Relaxed structures: P41212 SiO2(100) on I-43m Li3NbO4(110)

3 cells of SiO2(100) on 2 of Li3NbO4(110), with [011] along [001]; the film is strained by −0.4% and −2.6% in the plane and +0.1% along its normal. The learned potential PET-MAD placed the film on the substrate, for up to three pairs of terminations. DFT then relaxed up to 6 Å on each side of the interface, with the rest of the substrate held and the rest of the film rigid, and the same atoms of each slab alone.

The interface (72 Li, 24 Nb, 192 O and 48 Si atoms), relaxed in r2SCAN+rVV10:
336
Lattice="4.8263 6.8254 0 -9.6526 6.8254 0 0 0 51.84" pbc="T T F"
O -1.834 5.027 6.802
O -4.298 6.767 6.805
O 2.942 6.767 6.805
O -4.248 11.852 6.802
Li -2.736 3.428 7.014
Li -5.501 5.383 7.02
Li 1.738 5.383 7.02
Li -5.149 10.254 7.014
Nb -3.019 5.96 7.821
Nb -5.432 12.786 7.821
O -4.184 4.314 8.039
O -6.598 11.14 8.039
O -1.822 2.509 8.31
Li -0.711 4.368 8.279
O -6.675 5.939 8.312
O 0.564 5.939 8.312
O -9.096 7.607 8.333
Li -5.293 7.61 8.281
O -1.857 7.607 8.333
Li 1.947 7.61 8.281
O -4.235 9.335 8.31
Li -3.124 11.193 8.279
Li -7.689 9.596 8.473
Li -0.45 9.596 8.473
O 0.563 3.337 9.614
O -1.857 5.27 9.646
O -4.063 6.83 9.646
O 3.177 6.83 9.646
O -6.689 8.466 9.616
O 0.55 8.466 9.616
O -1.85 10.163 9.614
O -4.27 12.095 9.646
Nb -0.687 1.913 9.657
Li -3.118 3.368 9.661
Li -5.438 5.006 9.663
Li 1.801 5.006 9.663
Nb -7.617 6.813 9.656
Nb -0.377 6.813 9.656
Nb -3.1 8.739 9.657
Li -5.531 10.193 9.661
O -9.1 7.604 11.013
O -1.86 7.604 11.013
O -1.738 2.503 11.098
Li 1.899 2.685 11.105
O -4.17 4.341 11.086
O 3.07 4.341 11.086
O -6.712 6.02 11.1
O 0.528 6.02 11.1
O -4.151 9.328 11.098
Li -0.514 9.51 11.105
Li -0.517 4.251 11.288
Nb -3.09 5.869 11.305
Nb 4.149 5.868 11.305
Li -5.475 7.756 11.287
Li 1.764 7.756 11.287
Li -2.93 11.076 11.288
Li -2.925 3.306 12.513
Li -5.561 5.17 12.513
O -1.847 5.163 12.526
Li 1.679 5.17 12.513
O -4.17 6.805 12.526
O 3.07 6.805 12.526
Li -5.338 10.132 12.513
O -4.26 11.988 12.526
Li -0.734 1.757 12.69
O 0.657 3.392 12.677
Li -7.751 6.719 12.69
Li -0.512 6.719 12.69
O -6.673 8.575 12.677
Li -3.147 8.583 12.69
O 0.566 8.575 12.677
O -1.756 10.218 12.677
Nb 1.733 2.45 13.89
Li -0.655 4.345 13.943
Li -5.338 7.656 13.943
Li 1.902 7.656 13.943
Nb -0.68 9.276 13.89
Li -3.069 11.17 13.943
O 0.657 0.929 14.099
O -1.88 2.591 14.134
O -6.583 5.917 14.134
O 0.657 5.917 14.134
Li -2.925 6.102 14.127
Li 4.315 6.102 14.127
O -1.757 7.754 14.099
O -4.293 9.417 14.134
O -4.276 4.191 14.209
O 2.963 4.191 14.209
Li -0.655 1.549 15.557
Nb -2.785 3.413 15.557
O 0.762 3.413 15.557
O -1.88 5.055 15.557
Nb -5.507 5.338 15.557
Nb 1.733 5.337 15.557
Li -7.974 6.724 15.557
O -4.26 6.738 15.557
Li -0.734 6.724 15.557
O 2.979 6.738 15.557
Li -3.069 8.374 15.557
O -6.689 8.682 15.557
O 0.55 8.682 15.557
Nb -5.198 10.238 15.557
O -1.651 10.238 15.557
O -4.293 11.881 15.557
O -4.276 4.191 16.905
O 2.963 4.191 16.905
O 0.657 0.929 17.015
O -1.88 2.591 16.979
O -6.583 5.917 16.979
O 0.657 5.917 16.979
Li -2.925 6.102 16.986
Li 4.315 6.102 16.986
O -1.757 7.754 17.015
O -4.293 9.417 16.979
Nb 1.733 2.45 17.224
Li -0.655 4.345 17.171
Li -5.338 7.656 17.171
Li 1.902 7.656 17.171
Nb -0.68 9.276 17.224
Li -3.069 11.17 17.171
Li -0.734 1.757 18.424
O 0.657 3.392 18.437
Li -7.751 6.719 18.424
Li -0.512 6.719 18.424
O -6.673 8.575 18.437
Li -3.147 8.583 18.424
O 0.566 8.575 18.437
O -1.756 10.218 18.437
Li -2.925 3.306 18.6
Li -5.561 5.17 18.6
O -1.847 5.163 18.588
Li 1.679 5.17 18.6
O -4.17 6.805 18.588
O 3.07 6.805 18.588
Li -5.338 10.132 18.6
O -4.26 11.988 18.588
Li -0.471 4.217 19.812
Nb -3.07 5.911 19.807
Li -5.547 7.816 19.838
Li 1.772 7.768 19.811
Nb -5.493 12.697 19.792
Li -2.921 11.064 19.885
O -1.746 2.518 19.985
Li 1.895 2.687 20.009
O 3.07 4.346 19.989
O -6.701 6.013 20.018
O 0.507 6.01 19.978
O 0.526 0.779 20.067
O -4.143 4.394 20.109
O -1.886 7.548 20.137
O -4.154 9.277 20.067
Li -0.519 9.569 20.094
Nb -0.717 1.918 21.445
Li 1.763 4.998 21.383
Nb -7.627 6.82 21.441
O 3.142 6.827 21.437
Nb -0.309 6.864 21.447
O -6.731 8.491 21.366
O 0.583 8.486 21.428
Li -5.515 10.226 21.427
Li -3.148 3.309 21.455
O 0.546 3.328 21.467
O -1.867 10.166 21.484
O -4.25 12.094 21.459
Li -5.44 4.979 21.572
Nb -3.119 8.787 21.567
O -1.827 5.263 21.654
O -3.958 6.81 21.715
Li -7.67 9.579 22.649
O 0.487 0.757 22.727
O 0.575 5.884 22.733
O -1.867 2.522 22.756
Li -0.601 4.226 22.827
O -6.627 6.132 22.834
O -1.765 7.659 22.769
O 3.093 4.409 22.871
O -4.261 9.4 22.887
Li 1.76 7.76 23.046
Li -5.732 7.967 23.033
O -4.089 4.617 23.144
Nb 4.072 6.014 23.145
Li -2.916 11.148 23.108
Nb -2.845 5.955 23.248
Li -0.724 9.248 23.388
Li 1.701 5.206 24.108
Li -5.533 5.387 24.117
Li -3.074 3.085 24.247
O 2.878 6.742 24.227
O -6.977 8.857 24.196
Li -5.488 10.139 24.236
O -1.585 10.653 24.317
O 0.595 8.295 24.44
O -1.782 4.625 24.527
O -4.48 12.014 24.625
O -3.31 7.051 24.868
O 0.326 3.079 25.11
Si -8.018 8.911 25.391
O 0.394 5.544 25.473
Si 0.395 7.217 25.596
Si -0.644 4.293 25.655
O -8.664 7.505 25.854
Si -1.805 10.756 25.875
Si -4.017 12.745 26.022
Si -2.6 7.835 26.14
O -1.062 7.412 26.274
O -2.681 9.452 26.257
O -2.607 12.075 26.391
O -5.171 4.338 26.563
O -7.133 9.598 26.576
O 1.601 7.287 26.658
O -1.31 3.902 27.125
O -5.008 12.46 27.258
O -3.287 7.409 27.511
Si -4.977 4.992 28.055
Si -6.67 9.688 28.102
Si 1.616 7.561 28.223
O 1.491 9.166 28.272
Si -2.375 3.635 28.385
O -3.404 4.872 28.426
O -5.402 6.519 28.448
O -5.155 9.15 28.364
O 2.789 4.402 28.548
Si 3.792 5.665 28.622
Si -4.357 7.757 28.645
O 3.049 7.085 28.783
O -7.674 8.764 28.944
O -1.139 10.921 28.944
O 0.464 6.714 28.992
O -1.769 3.414 29.869
O -5.084 12.305 30.006
O -3.609 7.811 30.086
Si 0.15 6.159 30.488
Si -7.894 8.434 30.488
Si -1.459 10.709 30.488
O 0.279 4.566 30.69
O -7.765 6.841 30.69
O -1.33 9.116 30.69
O 0.234 1.992 30.847
O -1.375 6.542 30.847
O -2.984 11.092 30.847
Si -0.671 3.31 31.044
Si -2.28 7.86 31.044
Si -3.889 12.41 31.044
O -5.228 4.65 31.434
O 1.207 6.925 31.434
O -6.837 9.2 31.434
O -1.168 3.386 32.574
O -2.777 7.937 32.574
O -4.385 12.487 32.574
Si -4.899 5.019 32.967
Si 1.536 7.294 32.967
Si -6.508 9.569 32.967
O 3.015 4.337 33.17
O -5.028 6.612 33.17
O 1.407 8.887 33.17
O -3.373 4.636 33.325
O 3.062 6.911 33.325
O -4.982 9.186 33.325
Si -2.469 3.318 33.523
Si -4.078 7.868 33.523
Si -5.687 12.419 33.523
O -5.957 4.253 33.912
O 0.478 6.529 33.912
O -7.566 8.804 33.912
O -1.973 3.239 35.053
O -3.581 7.789 35.053
O -5.19 12.34 35.053
Si 0.15 6.159 35.445
Si -7.894 8.434 35.445
Si -1.459 10.709 35.445
O 0.279 4.566 35.647
O -7.765 6.841 35.647
O -1.33 9.116 35.647
O 0.234 1.992 35.803
O -1.375 6.542 35.803
O -2.984 11.092 35.803
Si -0.671 3.31 36.001
Si -2.28 7.86 36.001
Si -3.889 12.41 36.001
O -5.228 4.65 36.391
O 1.207 6.925 36.391
O -6.837 9.2 36.391
O -1.168 3.386 37.531
O -2.777 7.937 37.531
O -4.385 12.487 37.531
Si -4.899 5.019 37.924
Si 1.536 7.294 37.924
Si -6.508 9.569 37.924
O 3.015 4.337 38.127
O -5.028 6.612 38.127
O 1.407 8.887 38.127
O -3.373 4.636 38.282
O 3.062 6.911 38.282
O -4.982 9.186 38.282
Si -2.469 3.318 38.48
Si -4.078 7.868 38.48
Si -5.687 12.419 38.48
O -5.957 4.253 38.868
O 0.478 6.529 38.868
O -7.566 8.804 38.868
O -2.005 3.204 40.027
O -3.614 7.754 40.027
O -5.223 12.304 40.027
Si 0.08 6.055 40.343
Si -7.964 8.33 40.343
Si -1.529 10.605 40.343
O 0.291 4.474 40.484
O -7.752 6.749 40.484
O -1.317 9.024 40.484
O 0.167 1.885 40.684
O -1.441 6.435 40.684
O -3.05 10.985 40.684
Si -0.67 3.252 40.948
Si -2.279 7.802 40.948
Si -3.888 12.352 40.948
O -5.366 4.519 41.416
O 1.069 6.794 41.416
O -6.975 9.069 41.416
O -1.054 3.378 42.486
Si -4.508 5.315 42.452
Si 1.927 7.59 42.452
O -2.662 7.928 42.486
Si -6.117 9.866 42.452
O -4.271 12.478 42.486
O 3.078 4.479 42.828
O -4.966 6.754 42.828
O 1.47 9.029 42.828
O -3.183 4.739 42.988
O 3.252 7.014 42.988
O -4.791 9.29 42.988
Si -2.317 3.396 43.557
Si -3.926 7.946 43.557
Si -5.534 12.496 43.557
O -2.113 3.277 45.05
O -3.722 7.828 45.05
O -5.331 12.378 45.05

The strained slab of P41212 SiO2(100) alone (96 O and 48 Si atoms), relaxed in r2SCAN+rVV10:
144
Lattice="4.8263 6.8254 0 -9.6526 6.8254 0 0 0 34.56" pbc="T T F"
O -6.236 4.547 6.84
O 0.196 6.785 6.833
O -7.858 9.087 6.843
Si 0.263 6.322 8.267
Si -7.784 8.601 8.268
Si -1.352 10.877 8.26
O -7.655 6.957 8.637
O -1.227 9.23 8.629
O 0.39 4.683 8.659
O 0.404 2.026 9.186
O -1.201 6.575 9.184
O -2.816 11.124 9.182
Si -0.246 3.432 9.29
O -5.083 4.682 9.342
O 1.355 6.968 9.341
Si -1.851 7.982 9.282
O -6.686 9.234 9.343
Si -3.461 12.532 9.283
O -1.446 3.55 10.29
O -3.044 8.107 10.291
O -4.654 12.651 10.294
Si -4.936 5.105 10.86
Si 1.501 7.38 10.862
Si -6.542 9.656 10.861
O 2.891 4.429 11.081
O -5.15 6.705 11.076
O 1.278 8.978 11.089
Si -2.604 3.413 11.426
O -3.445 4.777 11.408
Si 3.835 5.687 11.423
O 2.993 7.051 11.406
Si -4.207 7.963 11.422
O -5.051 9.325 11.409
O -6.013 4.309 11.776
O 0.425 6.58 11.776
O -7.62 8.861 11.777
O -1.948 3.247 12.881
O -3.554 7.795 12.879
O -5.165 12.347 12.88
Si 0.144 6.177 13.307
Si -7.9 8.452 13.307
Si -1.465 10.727 13.307
O 0.272 4.584 13.509
O -7.771 6.859 13.509
O -1.336 9.134 13.509
O 0.227 2.009 13.666
O -1.382 6.56 13.666
O -2.99 11.11 13.666
Si -0.678 3.328 13.863
Si -2.286 7.878 13.863
Si -3.895 12.428 13.863
O -5.235 4.668 14.253
O 1.201 6.943 14.253
O -6.843 9.218 14.253
O -1.174 3.404 15.393
O -2.783 7.954 15.393
O -4.392 12.505 15.393
Si -4.905 5.037 15.786
Si 1.53 7.312 15.786
Si -6.514 9.587 15.786
O 3.009 4.355 15.989
O -5.035 6.63 15.989
O 1.4 8.905 15.989
O -3.38 4.654 16.145
O 3.055 6.929 16.145
O -4.989 9.204 16.145
Si -2.476 3.336 16.342
Si 3.959 5.611 16.342
Si -4.085 7.886 16.342
O -5.964 4.271 16.731
O 0.471 6.546 16.731
O -7.573 8.822 16.731
O -1.979 3.257 17.872
O -3.588 7.807 17.872
O -5.197 12.357 17.872
Si 0.144 6.177 18.264
Si -7.9 8.452 18.264
Si -1.465 10.727 18.264
O 0.272 4.584 18.466
O -7.771 6.859 18.466
O -1.336 9.134 18.466
O 0.227 2.009 18.623
O -1.382 6.56 18.623
O -2.99 11.11 18.623
Si -0.678 3.328 18.82
Si -2.286 7.878 18.82
Si -3.895 12.428 18.82
O -5.235 4.668 19.21
O 1.201 6.943 19.21
O -6.843 9.218 19.21
O -1.174 3.404 20.35
O -2.783 7.954 20.35
O -4.392 12.505 20.35
Si -4.905 5.037 20.743
Si 1.53 7.312 20.743
Si -6.514 9.587 20.743
O 3.009 4.355 20.946
O -5.035 6.63 20.946
O 1.4 8.905 20.946
O -3.38 4.654 21.101
O 3.055 6.929 21.101
O -4.989 9.204 21.101
Si -2.476 3.336 21.299
Si 3.959 5.611 21.299
Si -4.085 7.886 21.299
O -5.964 4.271 21.687
O 0.471 6.546 21.687
O -7.573 8.822 21.687
O -2.011 3.221 22.846
O -3.62 7.772 22.846
O -5.229 12.322 22.846
Si 0.073 6.073 23.162
Si -7.97 8.348 23.162
Si -1.535 10.623 23.162
O 0.285 4.491 23.303
O -7.759 6.767 23.303
O -1.324 9.042 23.303
O 0.161 1.903 23.503
O -1.448 6.453 23.503
O -3.057 11.003 23.503
Si -0.677 3.269 23.767
Si -2.286 7.819 23.767
Si -3.894 12.37 23.767
O -5.373 4.537 24.235
O 1.062 6.812 24.235
O -6.982 9.087 24.235
O -1.06 3.396 25.305
Si -4.515 5.333 25.271
Si 1.92 7.608 25.271
O -2.669 7.946 25.305
Si -6.124 9.883 25.271
O -4.278 12.496 25.305
O 3.072 4.496 25.647
O -4.972 6.772 25.647
O 1.463 9.047 25.647
O -3.189 4.757 25.808
O 3.246 7.032 25.808
O -4.798 9.307 25.808
Si -2.324 3.413 26.376
Si -3.932 7.964 26.376
Si -5.541 12.514 26.376
O -2.12 3.295 27.869
O -3.729 7.845 27.869
O -5.338 12.396 27.869
